Relaxed surfaces of ZnSGaAs (R3m)

Miller indices refer to the conventional cell with roughly a = 3.9 Å, c = 38.5 Å. A slab's termination, or an adsorbate's site, needn't be the most stable one. Unless it was free, the lattice is the bulk crystal's, which may come from another functional.

A (11-20) slab (12 As, 12 Ga, 12 S and 12 Zn atoms), relaxed in r2SCAN+rVV10:
48
Lattice="6.8224 0 0 2.2741 12.8256 0 0 0 23.7873" pbc="T T F"
As 6.927 6.978 6.666
As 2.363 10.316 6.686
S 2.217 0.802 7.084
S 4.524 3.904 7.074
Ga 4.837 6.132 7.441
Ga 7.111 9.355 7.38
Zn 2.515 2.934 7.618
Zn 2.484 12.559 7.554
Ga 7.85 6.295 8.829
Ga 3.312 9.61 8.825
Zn 3.367 0.008 8.946
As 5.613 10.397 8.938
Zn 5.646 3.11 8.968
As 3.309 7.12 8.973
S 5.612 0.817 9.056
S 1.046 3.945 9.072
S 2.214 0.824 10.918
S 4.465 3.922 10.91
As 6.752 7.088 10.86
Ga 6.757 9.581 10.937
As 2.223 10.397 10.872
Zn 6.775 0.009 10.983
Zn 2.211 3.125 10.997
Ga 4.468 6.284 10.955
Zn 3.364 0.009 12.804
Zn 5.623 3.125 12.791
Ga 7.879 6.284 12.832
S 5.625 0.824 12.869
S 1.054 3.922 12.877
As 3.34 7.088 12.927
Ga 3.346 9.581 12.85
As 5.634 10.397 12.915
S 2.2 0.817 14.732
S 4.457 3.945 14.715
Zn 6.778 0.008 14.841
Zn 2.235 3.11 14.819
As 6.72 7.12 14.814
As 2.201 10.397 14.85
Ga 4.439 6.295 14.958
Ga 6.723 9.61 14.963
Zn 5.926 2.934 16.17
Zn 5.895 12.559 16.233
Ga 1.426 6.132 16.347
Ga 3.7 9.355 16.408
S 5.628 0.802 16.704
S 1.113 3.904 16.713
As 3.516 6.978 17.121
As 5.775 10.316 17.101

A (1 0 -1 16) slab (12 As, 12 Ga, 12 S and 12 Zn atoms), relaxed in r2SCAN+rVV10 with the first 16 atoms held:
48
Lattice="3.9389 0 0 0 22.2595 0 0 0 23.9172" pbc="T T F"
As 1.969 1.378 10.928
Zn 0 5.571 10.901
S 1.969 6.956 10.91
Zn 0 11.07 10.995
S 1.969 12.442 11.022
As 1.969 17.998 11.034
Ga 0 22.227 10.956
Ga 0 16.595 11.051
Ga 1.969 2.756 12.921
As 0 4.166 12.894
Zn 1.969 8.359 12.866
S 0 9.744 12.876
Zn 1.969 13.858 12.96
S 0 15.23 12.987
Ga 1.969 19.383 13.016
As 0 20.786 13
As 1.969 18.091 6.811
As 1.969 12.453 6.896
S 1.969 1.561 6.987
S 1.969 7.065 7.039
Zn 0 0.506 7.485
Ga 0 16.933 7.495
Zn 0 5.994 7.561
Ga 0 11.295 7.593
Zn 1.969 2.844 8.928
Ga 1.969 19.422 8.925
As 0 20.827 8.948
S 0 4.215 8.963
Zn 1.969 8.227 9.013
Ga 1.969 13.705 9.027
S 0 9.634 9.121
As 0 15.114 9.112
S 1.969 12.422 14.73
As 1.969 6.976 14.845
Ga 0 5.558 14.938
Zn 0 11.005 14.92
S 1.969 17.917 14.901
As 1.969 1.352 15.004
Zn 0 16.564 14.971
Ga 0 22.222 14.991
Zn 1.969 14.122 16.236
Zn 1.969 19.732 16.321
Ga 1.969 8.786 16.433
Ga 1.969 3.222 16.552
S 0 15.173 16.782
S 0 20.748 16.848
As 0 9.978 17.109
As 0 4.418 17.166

A (11-23) slab (12 As, 12 Ga, 12 S and 12 Zn atoms), relaxed in r2SCAN+rVV10 with the first 18 atoms held:
48
Lattice="6.8224 0 0 -1.1371 12.9759 0 0 0 25.2404" pbc="T T F"
As 0 6.364 10.484
Ga 0 8.835 10.863
As 2.274 9.661 10.99
Zn 2.274 12.071 11.36
S 4.548 12.852 11.48
Zn 5.685 2.151 11.829
S 1.137 2.91 11.946
Ga 1.137 5.252 12.306
As 3.411 6.065 12.43
Ga 3.411 8.536 12.81
As 5.685 9.362 12.937
Zn 5.685 11.772 13.307
S 1.137 12.553 13.427
Zn 2.274 1.852 13.776
S 4.548 2.611 13.893
Ga 4.548 4.953 14.252
As 0 5.766 14.377
Ga 0 8.237 14.757
As 2.545 10.25 6.793
Ga 0.442 9.999 7.615
S 5.746 0.461 7.668
Zn 2.628 12.363 8.023
S 1.19 3.472 8.112
As 3.58 6.569 8.176
Zn 5.988 2.509 8.534
Ga 1.481 5.627 8.773
Ga 3.235 8.922 8.85
As 5.515 9.958 9.116
Zn 5.668 12.402 9.479
S 2.262 0.171 9.591
Zn 2.288 2.468 9.935
S 4.514 3.28 10.093
Ga 4.481 5.671 10.286
As 2.285 9.072 14.885
Zn 2.289 11.483 15.273
S 4.526 12.291 15.264
Zn 5.725 1.575 15.747
S 1.091 2.436 15.676
Ga 3.858 7.874 16.269
Ga 1.026 4.787 16.419
As 3.412 5.46 16.358
Zn -0.845 11.001 16.557
Zn 2.505 1.226 17.002
As 5.946 8.653 17.026
S 1.128 11.992 17.201
S 4.528 2.002 17.674
Ga 5.052 4.239 17.723
As 0.231 4.944 18.614

A (11-20) slab (18 As, 18 Ga, 18 S and 18 Zn atoms), relaxed in r2SCAN+rVV10 with the first 24 atoms held:
72
Lattice="6.8224 0 0 2.2741 12.8256 0 0 0 29.6957" pbc="T T F"
S 5.685 0.782 12.878
Zn 5.685 3.083 12.878
S 1.137 3.852 12.878
Ga 1.137 6.221 12.878
As 3.411 7.043 12.878
Ga 3.411 9.544 12.878
As 5.685 10.379 12.878
Zn 5.685 12.817 12.878
S 2.274 0.782 14.848
Zn 2.274 3.083 14.848
S 4.548 3.852 14.848
Ga 4.548 6.221 14.848
As 6.822 7.043 14.848
Ga 6.822 9.544 14.848
As 2.274 10.379 14.848
Zn 2.274 12.817 14.848
S 5.685 0.782 16.817
Zn 5.685 3.083 16.817
S 1.137 3.852 16.817
Ga 1.137 6.221 16.817
As 3.411 7.043 16.817
Ga 3.411 9.544 16.817
As 5.685 10.379 16.817
Zn 5.685 12.817 16.817
As 7.02 6.922 6.68
As 2.44 10.276 6.692
S 2.288 0.757 7.121
S 4.613 3.846 7.113
Ga 4.927 6.08 7.44
Ga 7.191 9.305 7.377
Zn 2.596 2.888 7.647
Zn 2.551 12.512 7.579
Ga 3.386 9.566 8.832
Ga 7.929 6.253 8.856
As 5.688 10.35 8.927
Zn 5.728 3.063 9.018
As 3.389 7.075 8.954
Zn 5.713 12.785 8.984
S 5.684 0.77 9.085
S 1.129 3.901 9.1
Ga 4.556 6.24 10.927
As 6.838 7.038 10.892
Ga 6.83 9.534 10.924
As 2.297 10.343 10.884
S 2.285 0.774 10.961
Zn 2.308 3.071 11.004
S 4.552 3.877 10.963
Zn 2.302 12.777 10.999
S 2.285 0.774 18.734
Zn 2.308 3.071 18.691
S 4.552 3.877 18.733
Zn 2.302 12.777 18.697
Ga 4.556 6.24 18.769
As 6.838 7.038 18.804
Ga 6.83 9.534 18.772
As 2.297 10.343 18.812
S 5.684 0.77 20.61
S 1.129 3.901 20.595
Zn 5.728 3.063 20.678
As 3.389 7.075 20.741
Zn 5.713 12.785 20.712
Ga 7.929 6.253 20.84
As 5.688 10.35 20.768
Ga 3.386 9.566 20.863
Zn 2.596 2.888 22.049
Zn 2.551 12.512 22.117
Ga 4.927 6.08 22.256
Ga 7.191 9.305 22.319
S 2.288 0.757 22.574
S 4.613 3.846 22.583
As 7.02 6.922 23.016
As 2.44 10.276 23.004

A (1 0 -1 16) slab (18 As, 18 Ga, 18 S and 18 Zn atoms), relaxed in r2SCAN+rVV10 with the first 24 atoms held:
72
Lattice="3.9389 0 0 0 22.2595 0 0 0 29.8137" pbc="T T F"
Ga 1.969 2.756 12.921
As 0 4.166 12.894
Zn 1.969 8.359 12.866
S 0 9.744 12.876
Zn 1.969 13.858 12.96
S 0 15.23 12.987
Ga 1.969 19.383 13.016
As 0 20.786 13
Zn 0 11.147 14.832
S 1.969 12.532 14.841
Ga 0 5.544 14.887
As 1.969 6.954 14.859
Zn 0 16.646 14.926
As 1.969 1.315 14.965
S 1.969 18.018 14.953
Ga 0 22.171 14.982
As 0 9.742 16.825
Zn 1.969 13.935 16.797
S 0 15.32 16.807
Ga 1.969 2.7 16.947
As 0 4.103 16.931
Ga 1.969 8.332 16.852
Zn 1.969 19.434 16.891
S 0 20.806 16.918
As 1.969 18.111 6.801
As 1.969 12.441 6.896
S 1.969 1.604 7.013
S 1.969 7.107 7.089
Zn 0 0.542 7.51
Ga 0 16.959 7.502
Zn 0 6.04 7.612
Ga 0 11.302 7.625
Ga 1.969 19.438 8.915
Zn 1.969 2.882 8.955
S 0 4.259 9.011
Ga 1.969 13.738 8.998
As 0 20.847 8.956
Zn 1.969 8.282 9.054
As 0 15.139 9.118
S 0 9.672 9.184
As 1.969 1.39 10.931
Zn 0 5.605 10.963
S 1.969 6.987 10.953
S 1.969 12.477 11.007
As 1.969 18.002 11.01
Ga 0 22.23 10.976
Zn 0 11.123 11.087
Ga 0 16.595 11.093
Zn 0 16.715 18.737
S 1.969 18.089 18.727
S 1.969 1.317 18.828
Ga 0 11.169 18.796
As 1.969 12.587 18.83
Zn 0 22.21 18.79
Ga 0 5.527 18.858
As 1.969 6.935 18.914
S 0 20.793 20.584
S 0 4.034 20.743
Zn 1.969 2.673 20.808
As 0 15.383 20.75
Zn 1.969 19.384 20.77
Ga 1.969 8.365 20.903
As 0 9.757 20.888
Ga 1.969 13.973 20.877
Zn 0 0.24 22.083
Zn 0 5.835 22.173
Ga 0 17.209 22.323
Ga 0 11.62 22.443
S 1.969 1.288 22.627
S 1.969 6.854 22.721
As 1.969 18.401 22.985
As 1.969 12.806 23.084
